Relaxed structures from a DFT study of one Ti atom on free-standing monolayer 1H-MoTe2 with O in place of one Te of the upper face

They can include metastable forms and reference structures, such as a clean host or a free molecule. Learned potentials proposed many of the starting structures, and made any amorphous part.

A slab (Mo21OTe41Ti), relaxed in r2SCAN+rVV10:
64
Lattice="15.928 3.0653 0 -10.6187 12.2614 0 0 0 18" pbc="T T F"
Te 0.042 0.41 6.569
Te 7.199 12.079 6.961
Te -1.818 3.158 7.137
Te 1.844 3.26 7.086
Te -7.062 12.309 7.111
Te 5.363 3.104 7.219
Te -0.022 6.212 7.187
Te -5.281 9.172 7.175
Te 8.908 3.034 7.346
Te -3.579 6.122 7.25
Te 7.083 6.132 7.309
Te 10.614 6.055 7.289
Te 3.566 6.205 7.268
Te 8.83 9.13 7.274
Te -1.786 9.205 7.29
Te 5.205 9.234 7.337
Te -3.534 12.256 7.254
Te 12.475 2.907 7.43
Te 1.743 9.255 7.366
Te -0.011 12.223 7.352
Te 3.635 12.357 7.729
Mo 5.853 13.896 8.379
Mo 1.671 1.156 8.748
Mo 0.014 4.132 8.92
Mo 14.475 4.15 8.85
Mo -7.119 10.205 8.867
Mo 5.271 1.048 8.981
Mo 3.566 4.115 9
Mo -1.803 7.13 9.04
Mo 12.38 7.123 9.035
Mo -5.351 7.168 9.031
Mo -3.604 10.204 9.045
Mo 7.038 10.2 9.039
Mo 7.088 4.074 9.086
Mo 10.691 4.072 9.128
Mo 1.723 7.129 9.056
Mo 8.866 7.123 9.099
Mo 5.32 7.178 9.109
Mo -1.815 13.229 9.121
Mo -0.086 10.199 9.166
Mo 3.471 10.103 9.281
Mo 1.567 13.096 9.343
O 0.129 0.18 9.778
Ti 4.209 13.885 10.111
Te -7.267 12.299 10.624
Te 6.818 12.458 10.601
Te -1.672 3.021 10.737
Te 1.741 3.029 10.709
Te 5.276 3.043 10.826
Te 12.624 3.09 10.845
Te -3.582 6.108 10.825
Te -0.043 6.067 10.815
Te 3.52 6.103 10.844
Te -5.454 9.238 10.789
Te 8.826 9.225 10.849
Te -3.679 12.245 10.845
Te 8.869 3.045 10.886
Te 7.09 6.107 10.892
Te 10.659 6.123 10.895
Te -1.898 9.134 10.879
Te 1.621 9.036 10.957
Te 5.349 9.181 10.957
Te -0.241 12.165 11.069
Te 3.119 11.886 11.431

A slab (Mo21OTe41Ti, net moment 2 μB), relaxed in r2SCAN+rVV10:
64
Lattice="15.928 3.0653 0 -10.6187 12.2614 0 0 0 18" pbc="T T F"
Ti 14.006 4.188 6.299
Te -10.449 12.159 7.533
Te 1.796 3.03 8.005
Te 0.006 6.149 8.036
Te 10.548 6.17 8.044
Te -5.3 9.202 8.042
Te -0.007 12.249 8.036
Te 3.582 12.247 8.008
Te 7.092 12.219 8.021
Te -7.03 12.269 8.014
Te -1.833 3.123 8.091
Te 5.314 3.068 8.057
Te 8.811 3.075 8.067
Te 12.321 3.096 8.093
Te 3.528 6.118 8.087
Te 7.056 6.13 8.109
Te -3.57 6.164 8.056
Te -1.772 9.189 8.085
Te 1.776 9.202 8.074
Te 5.307 9.173 8.066
Te 8.838 9.206 8.095
Te -3.524 12.267 8.081
Mo 14.463 3.923 9.638
Mo 1.645 0.893 9.693
Mo 5.352 13.455 9.7
Mo 3.529 4.035 9.848
Mo 0.045 4.079 9.791
Mo -7.088 10.229 9.807
Mo 3.571 10.234 9.847
Mo 1.804 13.25 9.793
Mo 5.303 1.041 9.854
Mo 7.053 4.063 9.886
Mo 10.527 4.172 9.861
Mo -1.772 7.117 9.859
Mo 1.747 7.149 9.865
Mo -5.311 7.192 9.872
Mo 5.282 7.156 9.887
Mo 8.835 7.164 9.89
Mo 12.264 7.2 9.857
Mo -3.557 10.217 9.865
Mo 0.006 10.236 9.861
Mo 7.047 10.223 9.863
Mo -1.738 13.296 9.863
O -10.545 12.219 10.618
Te -1.757 2.926 11.485
Te 12.531 3.127 11.485
Te 1.708 2.912 11.571
Te -0.005 6.07 11.644
Te -1.767 9.187 11.643
Te 1.786 9.217 11.648
Te -7.191 12.276 11.583
Te -3.54 12.271 11.648
Te 0.057 12.292 11.645
Te 3.636 12.375 11.572
Te 7.007 12.364 11.587
Te 5.278 3.048 11.679
Te 8.853 3.067 11.68
Te -3.553 6.138 11.674
Te 3.502 6.087 11.655
Te 7.055 6.127 11.675
Te 10.594 6.15 11.701
Te -5.349 9.235 11.658
Te 5.292 9.211 11.677
Te 8.827 9.237 11.665

A slab (Mo21OTe41Ti, net moment 4 μB), relaxed in r2SCAN+rVV10:
64
Lattice="15.928 3.0653 0 -10.6187 12.2614 0 0 0 18" pbc="T T F"
Te 1.951 3.732 6.721
Te 5.118 15.031 7.044
Te -0.049 6.368 7.246
Te 12.321 3.014 7.331
Te 3.409 12.143 7.319
Te -1.649 2.949 7.361
Te 5.367 3.082 7.352
Te 8.847 3.094 7.424
Te -3.544 6.149 7.421
Te 10.648 6.147 7.404
Te 7.107 6.199 7.447
Te 3.626 6.339 7.404
Te -5.352 9.244 7.443
Te -1.835 9.263 7.44
Te 1.74 9.259 7.415
Te -0.076 12.267 7.399
Te 8.84 9.244 7.477
Te 5.341 9.272 7.466
Te -3.615 12.288 7.455
Te 7.066 12.306 7.539
Te -7.326 12.43 7.673
Ti 0.932 1.888 8.151
Mo 3.595 4.157 9.035
Mo 0.11 4.361 8.991
Mo 14.186 3.785 9.096
Mo -3.468 4.053 9.159
Mo 7.072 4.131 9.204
Mo 10.658 4.095 9.197
Mo -5.3 7.187 9.243
Mo -1.76 7.185 9.196
Mo 1.718 7.208 9.164
Mo 8.902 7.171 9.239
Mo 3.511 10.239 9.242
Mo -0.034 10.254 9.221
Mo 5.014 13.215 9.152
Mo -1.797 13.307 9.218
Mo 1.734 13.258 9.175
Mo 5.296 1.125 9.259
Mo 5.351 7.246 9.259
Mo -3.599 10.244 9.259
Mo -7 10.283 9.322
Mo 7.068 10.251 9.295
Mo -9.162 12.327 9.804
O 4.95 14.967 10.23
Te 1.738 2.852 10.58
Te -1.564 2.935 10.766
Te 3.505 6.124 10.923
Te 12.428 3.042 10.994
Te 8.857 3.109 10.991
Te 5.252 3.173 10.979
Te -3.489 6.08 10.977
Te 0.012 6.139 10.996
Te 10.721 6.135 10.993
Te 7.117 6.161 11.028
Te -1.793 9.208 11.016
Te 1.729 9.197 11.012
Te -3.548 12.313 11.034
Te -0.031 12.289 11.011
Te 6.959 12.421 10.988
Te -5.293 9.173 11.102
Te 5.29 9.247 11.083
Te 8.877 9.216 11.052
Te 3.43 12.25 11.076
Te -6.935 12.244 11.279

A slab (Mo21OTe41Ti, net moment 2 μB), relaxed in r2SCAN+rVV10:
64
Lattice="15.928 3.0653 0 -10.6187 12.2614 0 0 0 18" pbc="T T F"
Ti 3.191 14.108 6.171
Te 0.004 0.004 7.729
Te 1.794 3.033 8.199
Te -1.767 3.051 8.164
Te 5.323 3.072 8.208
Te 8.848 3.067 8.22
Te 12.413 3.088 8.237
Te -3.536 6.124 8.215
Te 0.008 6.13 8.185
Te 3.54 6.118 8.225
Te 7.08 6.13 8.232
Te 10.599 6.154 8.192
Te -5.302 9.201 8.186
Te -1.765 9.198 8.221
Te 1.767 9.192 8.212
Te 5.311 9.173 8.192
Te 8.838 9.216 8.22
Te -7.09 12.293 8.195
Te -3.543 12.271 8.225
Te -0.005 12.264 8.183
Te 3.563 12.275 8.234
Te 7.062 12.274 8.165
Mo 1.613 0.925 9.923
Mo 14.379 4.015 9.873
Mo 5.348 13.514 9.873
Mo 5.297 1.047 10.005
Mo -0.002 4.073 9.959
Mo 3.555 4.061 10.007
Mo 7.083 4.08 10.021
Mo 10.621 4.127 9.993
Mo -1.751 7.136 10
Mo 1.759 7.146 10.006
Mo 12.387 7.115 9.985
Mo -5.308 7.172 10.001
Mo 5.306 7.159 10.017
Mo 8.854 7.168 10.014
Mo -7.092 10.221 9.958
Mo -3.551 10.217 10.006
Mo 0.01 10.245 10.006
Mo 3.568 10.202 9.989
Mo 7.034 10.244 9.989
Mo -1.745 13.279 10.012
Mo 1.738 13.269 10.003
O 0.032 0.02 10.801
Te -1.714 2.957 11.737
Te 12.526 3.103 11.725
Te 3.632 12.362 11.725
Te 7.006 12.373 11.737
Te 1.728 2.961 11.751
Te 5.309 3.06 11.822
Te 8.886 3.071 11.803
Te -3.532 6.107 11.781
Te 0.004 6.09 11.792
Te 3.526 6.109 11.802
Te 7.083 6.137 11.81
Te 10.631 6.139 11.809
Te -5.34 9.217 11.791
Te -1.765 9.191 11.788
Te 1.786 9.21 11.792
Te 5.306 9.211 11.812
Te 8.827 9.24 11.789
Te -7.182 12.274 11.752
Te -3.552 12.267 11.796
Te 0.017 12.271 11.829

A slab (Mo21OTe41Ti), relaxed in r2SCAN+rVV10:
64
Lattice="15.928 3.0653 0 -10.6187 12.2614 0 0 0 18" pbc="T T F"
Te -10.385 12.052 6.656
Te -6.866 12.145 6.938
Te -1.889 3.281 6.962
Te 7.171 12.122 7.043
Te 1.685 2.992 7.103
Te 5.27 3.054 7.141
Te -0.004 6.279 7.059
Te -5.237 9.133 7.125
Te 3.49 6.136 7.189
Te 7.017 6.118 7.234
Te 10.547 6.054 7.247
Te -3.565 6.151 7.159
Te 8.842 9.127 7.209
Te -1.748 9.24 7.195
Te 5.251 9.216 7.217
Te -3.486 12.277 7.206
Te 0.008 12.342 7.25
Te 8.868 3.076 7.318
Te 1.783 9.276 7.25
Te 3.479 12.382 7.315
Te 12.649 3.25 7.718
Mo -0.468 1.622 8.549
Mo 1.929 0.667 8.681
Mo -0.153 4.29 8.832
Mo 5.568 13.304 8.82
Mo 3.467 4.028 8.91
Mo -7.032 10.177 8.862
Mo -5.369 13.254 8.924
Mo 6.962 4.053 9.012
Mo -5.304 7.146 8.972
Mo 8.802 7.118 9.034
Mo -1.764 7.156 8.955
Mo 1.714 7.157 8.981
Mo 5.243 7.164 9.009
Mo 12.259 7.193 8.969
Mo -3.557 10.208 8.97
Mo 7.072 10.208 8.97
Mo -0.022 10.263 9.029
Mo 3.56 10.291 9.043
Mo -1.785 13.262 9.075
Mo 10.539 4.137 9.187
Mo 1.596 13.295 9.203
O -10.397 12.141 9.724
Ti 14.213 3.014 9.989
Te 1.537 2.812 10.45
Te -1.853 2.887 10.603
Te 3.452 6.054 10.748
Te -5.327 9.185 10.746
Te -7.127 12.171 10.711
Te 7.143 12.283 10.735
Te 5.154 3.009 10.759
Te -3.539 6.14 10.775
Te -0.042 6.128 10.791
Te 6.991 6.112 10.805
Te -1.803 9.18 10.775
Te 1.77 9.217 10.792
Te 5.305 9.217 10.807
Te 8.83 9.205 10.778
Te -3.63 12.242 10.777
Te 3.683 12.475 10.785
Te 8.676 3.059 10.864
Te 10.565 6.205 10.884
Te -0.115 12.186 10.949
Te 11.957 2.949 11.344

A slab (Mo21OTe41Ti), relaxed in r2SCAN+rVV10:
64
Lattice="15.928 3.0653 0 -10.6187 12.2614 0 0 0 18" pbc="T T F"
Te -10.544 12.186 6.949
Te -6.931 12.14 7.149
Te 0.009 6.306 7.234
Te 7.185 12.154 7.199
Te 8.746 3.031 7.348
Te 12.208 3.008 7.324
Te 5.242 3.054 7.341
Te -1.82 3.23 7.257
Te -3.544 6.169 7.304
Te -5.268 9.13 7.307
Te -0.13 12.204 7.276
Te 1.707 2.993 7.353
Te 3.497 6.148 7.369
Te 7.031 6.113 7.381
Te 10.589 6.083 7.367
Te 8.843 9.145 7.364
Te -1.795 9.204 7.351
Te 5.278 9.212 7.361
Te 1.774 9.271 7.384
Te -3.567 12.252 7.361
Te 3.551 12.379 7.448
Mo -0.285 1.799 8.922
Mo 1.946 0.645 8.967
Mo 5.65 13.335 9.012
Mo 3.495 4.076 9.131
Mo -3.604 4.185 9.12
Mo -0.087 4.422 9.089
Mo -5.296 7.127 9.139
Mo -1.77 7.154 9.14
Mo -7.039 10.163 9.072
Mo -3.577 10.195 9.14
Mo 7.077 10.233 9.13
Mo -5.405 13.246 9.117
Ti 3.555 14.841 9.127
Mo 6.997 4.042 9.163
Mo 10.458 4.039 9.17
Mo 8.823 7.117 9.162
Mo 1.726 7.195 9.156
Mo 5.269 7.167 9.165
Mo -0.061 10.234 9.163
Mo 3.561 10.271 9.167
Mo 1.47 13.163 9.158
Mo -1.815 13.258 9.165
O -10.446 12.215 9.929
Te 1.616 2.894 10.748
Te -1.797 3.011 10.807
Te 3.633 12.473 10.817
Te 5.2 3.023 10.94
Te 3.483 6.117 10.938
Te 10.616 6.103 10.936
Te -5.325 9.161 10.929
Te -1.815 9.19 10.946
Te 8.833 9.181 10.93
Te 1.771 9.265 10.946
Te -3.62 12.248 10.926
Te 8.741 3.027 10.99
Te 12.239 2.995 11.007
Te -3.536 6.143 10.967
Te 7.033 6.111 10.951
Te -0.014 6.236 11.027
Te 5.303 9.232 10.953
Te -7.105 12.152 10.966
Te 7.134 12.276 10.957
Te -0.127 12.202 11.051

A slab (Mo21OTe41Ti, net moment 2 μB), relaxed in r2SCAN+rVV10:
64
Lattice="15.928 3.0653 0 -10.6187 12.2614 0 0 0 18" pbc="T T F"
Te 11.707 2.897 6.729
Te 0.267 0.104 7.247
Te -0.23 12.071 7.302
Te 10.592 6.178 7.422
Te 7.132 12.285 7.43
Te 3.577 12.398 7.443
Te 8.633 3.032 7.472
Te 5.261 3.084 7.542
Te -3.535 6.078 7.531
Te -0.001 6.102 7.531
Te 7.03 6.148 7.52
Te -1.82 9.103 7.528
Te -5.303 9.161 7.49
Te 1.747 9.198 7.497
Te 5.29 9.239 7.489
Te 8.822 9.214 7.515
Te -3.607 12.212 7.493
Te -6.956 12.267 7.452
Te 1.799 3.105 7.601
Te 3.529 6.146 7.565
Te -1.741 2.875 7.704
Ti 13.699 2.758 8.298
Mo 10.539 4.087 9.095
Mo 1.407 13.192 9.054
Mo 3.524 10.296 9.242
Mo -1.811 13.203 9.235
Mo 5.533 13.522 9.194
Mo 1.928 0.917 9.275
Mo 5.318 1.025 9.332
Mo 7.009 4.102 9.333
Mo -5.318 7.146 9.305
Mo -1.768 7.084 9.342
Mo 8.834 7.144 9.28
Mo 12.323 7.102 9.315
Mo 1.747 7.18 9.33
Mo 5.299 7.22 9.323
Mo -7.056 10.236 9.277
Mo -3.572 10.187 9.308
Mo -0.052 10.204 9.276
Mo 7.042 10.293 9.284
Mo -0.003 4.139 9.388
Mo 3.565 4.103 9.378
Mo -0.89 1.131 9.739
O -10.131 12.203 10.347
Te 12.533 3.099 10.713
Te 3.519 12.521 10.825
Te 8.892 3.043 10.992
Te 10.579 6.022 11.037
Te 1.781 2.982 11.107
Te -3.581 6.086 11.111
Te 3.538 6.186 11.134
Te 7.065 6.172 11.11
Te -5.333 9.179 11.104
Te -1.787 9.167 11.098
Te 8.806 9.205 11.069
Te 1.778 9.287 11.07
Te 5.258 9.31 11.081
Te -7.024 12.226 11.15
Te -3.528 12.24 11.101
Te -0.049 12.253 11.085
Te 7.054 12.355 11.088
Te 5.321 3.063 11.168
Te 0.025 6.168 11.177
Te -1.769 3.149 11.271

A slab (Mo21OTe41Ti, net moment 2 μB), relaxed in r2SCAN+rVV10:
64
Lattice="15.928 3.0653 0 -10.6187 12.2614 0 0 0 18" pbc="T T F"
Te 3.369 12.06 7.022
Te 7.197 12.158 7.045
Te -1.761 3.162 7.149
Te 3.544 6.097 7.178
Te 7.131 6.072 7.226
Te -3.547 6.156 7.228
Te -0.025 6.159 7.206
Te 1.701 9.126 7.182
Te 5.333 9.143 7.213
Te 8.907 9.121 7.166
Te -1.81 9.222 7.212
Te 5.322 3.039 7.264
Te 1.735 3.074 7.256
Te 8.935 3.06 7.269
Te 10.683 6.084 7.271
Te -5.338 9.237 7.261
Te -7.201 12.313 7.272
Te -3.561 12.291 7.271
Te -0.01 12.261 7.256
Te 12.572 3.074 7.412
Te 5.223 15.142 7.445
Mo 5.241 12.68 8.791
Mo -3.493 4.126 9.042
Mo 3.534 4.114 9.021
Mo 7.126 4.05 9.045
Mo -0.048 4.157 9.03
Mo -5.345 7.143 9.008
Mo 1.779 7.122 8.993
Mo 5.32 7.08 8.981
Mo 8.888 7.137 9.025
Mo -1.784 7.198 9.017
Mo 3.467 10.147 8.954
Mo -7.187 10.236 9.014
Mo -3.545 10.239 9.041
Mo -0.029 10.185 9.018
Mo 7.185 10.173 8.958
Mo 1.677 1.123 9.108
Mo 10.684 4.074 9.092
Mo 14.316 4.478 9.131
Mo 1.85 13.107 9.056
Mo -5.368 13.261 9.063
Mo -1.754 13.294 9.065
Ti 4.492 14.529 10.195
O 0.072 0.771 10.373
Te 5.339 9.152 10.706
Te 5.299 3.066 10.822
Te 12.554 3.052 10.838
Te 1.758 3.181 10.849
Te 3.557 6.139 10.812
Te 7.098 6.113 10.807
Te 10.662 6.147 10.837
Te -3.563 6.194 10.813
Te -0.002 6.191 10.812
Te 1.745 9.131 10.792
Te -5.37 9.215 10.784
Te -1.794 9.21 10.839
Te 8.861 9.171 10.828
Te 0.006 12.218 10.843
Te 7.022 12.202 10.79
Te -3.562 12.271 10.846
Te 8.891 3.059 10.87
Te 3.5 12.031 10.906
Te -7.203 12.273 10.854
Te -1.757 3.296 10.978

A slab (Mo21OTe41Ti, net moment 4 μB), relaxed in r2SCAN+rVV10:
64
Lattice="15.928 3.0653 0 -10.6187 12.2614 0 0 0 18" pbc="T T F"
Te -10.446 12.156 6.877
Te 1.813 3.012 7.326
Te 8.73 2.963 7.29
Te -3.506 6.28 7.281
Te -7.011 12.243 7.302
Te 3.621 12.235 7.328
Te 7.13 12.188 7.313
Te 5.318 3.043 7.385
Te 12.376 2.987 7.392
Te -1.711 3.126 7.39
Te 3.561 6.102 7.39
Te 7.115 6.089 7.412
Te 0.036 6.163 7.393
Te 5.361 9.143 7.386
Te -5.281 9.182 7.357
Te -1.72 9.217 7.372
Te 1.826 9.209 7.38
Te 8.899 9.156 7.389
Te -3.533 12.214 7.375
Te 0.006 12.249 7.384
Te 10.676 6.092 7.485
Mo 1.734 0.873 9.022
Ti 14.761 3.752 8.996
Mo 5.418 13.38 9.024
Mo 0.124 4.087 9.147
Mo -7.071 10.213 9.109
Mo 1.847 13.18 9.149
Mo 10.325 3.8 9.218
Mo 3.539 4.027 9.165
Mo 7.094 4.029 9.201
Mo -3.448 4.487 9.213
Mo 12.555 5.013 9.215
Mo 5.336 7.098 9.191
Mo -5.271 7.154 9.182
Mo -1.773 7.2 9.184
Mo 1.812 7.174 9.178
Mo 8.848 7.15 9.213
Mo -3.517 10.189 9.172
Mo 0.038 10.221 9.175
Mo 3.622 10.224 9.16
Mo 7.131 10.193 9.167
Mo -5.302 13.249 9.163
Mo -1.809 13.264 9.19
O -10.422 12.141 10.021
Te 1.768 2.889 10.908
Te 0.043 6.137 10.947
Te -7.149 12.231 10.915
Te 3.703 12.328 10.907
Te 7.072 12.315 10.907
Te 5.283 3.018 10.973
Te 12.406 2.957 10.96
Te -1.674 3.125 10.957
Te 3.543 6.08 10.971
Te 7.095 6.09 10.997
Te 10.673 6.101 10.956
Te -5.335 9.22 10.95
Te -1.722 9.228 10.981
Te 1.84 9.225 10.965
Te 5.355 9.174 10.964
Te 8.88 9.201 10.99
Te -3.566 12.208 10.98
Te 0.035 12.253 10.958
Te 8.714 2.944 11.123
Te -3.513 6.314 11.11

A slab (Mo21OTe41Ti), relaxed in r2SCAN+rVV10:
64
Lattice="15.928 3.0653 0 -10.6187 12.2614 0 0 0 18" pbc="T T F"
Te -0.048 0.408 6.57
Te 3.402 12.077 6.962
Te 12.365 3.102 7.114
Te -1.829 3.26 7.084
Te 8.798 3.035 7.242
Te 1.797 3.165 7.151
Te 10.595 6.146 7.204
Te 0.007 6.211 7.207
Te 1.783 9.162 7.244
Te -0.081 12.244 7.174
Te 5.28 2.991 7.28
Te 3.57 6.139 7.28
Te 7.064 6.104 7.3
Te -3.561 6.187 7.285
Te -1.782 9.214 7.276
Te 5.413 9.204 7.329
Te -3.628 12.223 7.319
Te -5.33 9.161 7.352
Te 8.857 9.215 7.374
Te -7.197 12.099 7.431
Te 6.955 12.344 7.736
Mo 4.74 13.902 8.381
Mo 14.253 4.228 8.749
Mo 1.432 1.087 8.861
Mo -0.027 4.136 8.943
Mo 1.776 13.256 8.862
Mo -3.539 4.086 9.008
Mo 3.524 4.059 9.046
Mo 10.624 4.087 8.968
Mo 0.036 10.243 9.026
Mo 3.575 10.18 9.025
Mo -1.785 13.259 9.044
Mo 7.05 4.043 9.07
Mo 1.775 7.146 9.055
Mo 5.309 7.147 9.107
Mo 8.882 7.092 9.073
Mo -1.739 7.159 9.059
Mo -3.527 10.18 9.122
Mo -5.395 13.259 9.114
Mo -5.258 7.137 9.17
Mo -6.907 10.031 9.341
Mo 7.135 10.082 9.28
O -0.147 0.177 9.788
Ti 6.392 13.88 10.111
Te 12.551 3.087 10.61
Te 3.775 12.439 10.587
Te -1.733 3.006 10.732
Te 1.659 3.019 10.757
Te 8.894 3.048 10.815
Te 0.015 6.103 10.832
Te 10.678 6.052 10.823
Te 1.793 9.222 10.834
Te -7.329 12.287 10.846
Te 0.089 12.315 10.78
Te 5.269 3.045 10.88
Te -3.452 6.063 10.876
Te 3.516 6.088 10.863
Te 7.089 6.081 10.871
Te -1.682 9.203 10.86
Te -3.555 12.262 10.872
Te 8.975 9.019 10.964
Te 5.258 9.159 10.951
Te -5.102 9.109 11.069
Te 7.473 11.875 11.43

A slab (Mo21OTe41Ti, net moment 2 μB), relaxed in r2SCAN+rVV10:
64
Lattice="15.928 3.0653 0 -10.6187 12.2614 0 0 0 18" pbc="T T F"
Te -10.303 12.044 6.595
Te 12.082 3.045 6.964
Te 7.281 12.053 6.999
Te -6.987 12.228 7.121
Te -0.146 12.211 7.135
Te 3.537 12.304 7.149
Te -5.217 9.122 7.197
Te 5.292 9.147 7.22
Te 5.196 3.08 7.305
Te 8.719 3.074 7.284
Te -0.045 6.139 7.309
Te 3.47 6.078 7.346
Te 7.045 6.104 7.332
Te 8.882 9.106 7.265
Te -1.771 9.172 7.293
Te 1.735 9.196 7.259
Te -3.582 12.264 7.264
Te 1.581 3.052 7.392
Te -3.48 6.038 7.395
Te 10.648 6.155 7.351
Te -1.765 2.797 7.698
Ti 3.671 14.809 8.452
Mo 5.682 13.244 8.721
Mo 1.737 0.734 8.865
Mo -7.042 10.148 8.919
Mo 1.52 13.299 8.894
Mo 5.237 1.011 9.049
Mo 10.504 4.113 9.047
Mo 3.552 10.246 8.973
Mo 7.086 10.197 8.992
Mo -1.804 13.268 9.05
Mo 3.429 4.014 9.13
Mo 6.977 4.054 9.122
Mo -5.323 7.145 9.062
Mo 8.838 7.129 9.123
Mo 1.717 7.182 9.105
Mo 5.266 7.16 9.088
Mo -3.555 10.215 9.051
Mo -0.019 10.274 9.053
Mo -1.739 7.189 9.153
Mo -0.131 4.308 9.275
Mo 12.376 7.126 9.277
O 5.376 15.154 9.664
Mo -0.83 1.615 9.909
Te 3.637 12.504 10.499
Te 12.619 3.243 10.583
Te 1.552 2.799 10.847
Te -5.342 9.211 10.818
Te 1.806 9.312 10.828
Te 5.28 9.264 10.816
Te -7.178 12.154 10.774
Te -3.594 12.267 10.843
Te 7.105 12.276 10.765
Te 5.204 3.003 10.913
Te 8.806 3.033 10.873
Te 3.483 6.113 10.882
Te 7.012 6.126 10.898
Te -3.596 6.245 10.929
Te 8.808 9.212 10.855
Te -1.775 9.283 10.881
Te -0.004 12.32 10.874
Te 10.538 6.07 10.961
Te 0.024 6.327 11.037
Te -1.861 3.519 11.405

A slab (Mo21OTe41), relaxed in r2SCAN+rVV10:
63
Lattice="15.928 3.0653 0 -10.6187 12.2614 0 0 0 18" pbc="T T F"
Te -10.453 12.159 6.924
Te 8.736 2.984 7.287
Te -3.502 6.247 7.28
Te -5.284 9.179 7.337
Te -7.031 12.243 7.287
Te -0.036 12.236 7.348
Te 7.126 12.192 7.294
Te 1.742 2.983 7.392
Te 12.345 2.963 7.351
Te -1.695 3.146 7.36
Te 5.286 3.054 7.373
Te 3.549 6.111 7.395
Te 7.117 6.101 7.396
Te 0.041 6.202 7.355
Te 8.902 9.138 7.367
Te -1.728 9.212 7.375
Te 1.827 9.228 7.389
Te 5.343 9.168 7.375
Te -3.548 12.23 7.363
Te 3.607 12.319 7.396
Te 10.758 6.04 7.493
Mo 1.717 0.78 9.052
Mo -7.067 10.206 9.097
Mo 5.498 13.437 9.052
Mo 10.401 3.8 9.186
Mo 3.527 4.044 9.171
Mo 7.078 4.041 9.18
Mo 0.043 4.209 9.171
Mo -3.404 4.403 9.183
Mo 12.787 4.87 9.181
Mo -5.272 7.146 9.157
Mo 5.334 7.124 9.183
Mo 8.896 7.119 9.183
Mo -1.754 7.178 9.174
Mo 1.793 7.181 9.183
Mo -3.532 10.198 9.156
Mo 0.027 10.24 9.176
Mo 3.614 10.237 9.168
Mo 7.13 10.179 9.153
Mo 1.696 13.201 9.172
Mo -5.31 13.264 9.153
Mo -1.8 13.265 9.175
O -10.328 12.085 9.948
Te 1.709 2.881 10.883
Te 10.757 6.046 10.876
Te -5.332 9.205 10.933
Te -7.118 12.215 10.929
Te 7.105 12.282 10.922
Te 3.678 12.395 10.881
Te 5.273 3.031 10.967
Te 12.338 2.954 11.012
Te -1.694 3.162 11.001
Te 3.544 6.095 10.968
Te 7.116 6.102 10.97
Te 0.036 6.198 10.999
Te -1.745 9.219 10.964
Te 1.835 9.244 10.967
Te 5.354 9.191 10.965
Te 8.894 9.169 10.963
Te -3.575 12.223 10.962
Te -0.037 12.237 11.001
Te 8.725 2.973 11.075
Te -3.52 6.271 11.061
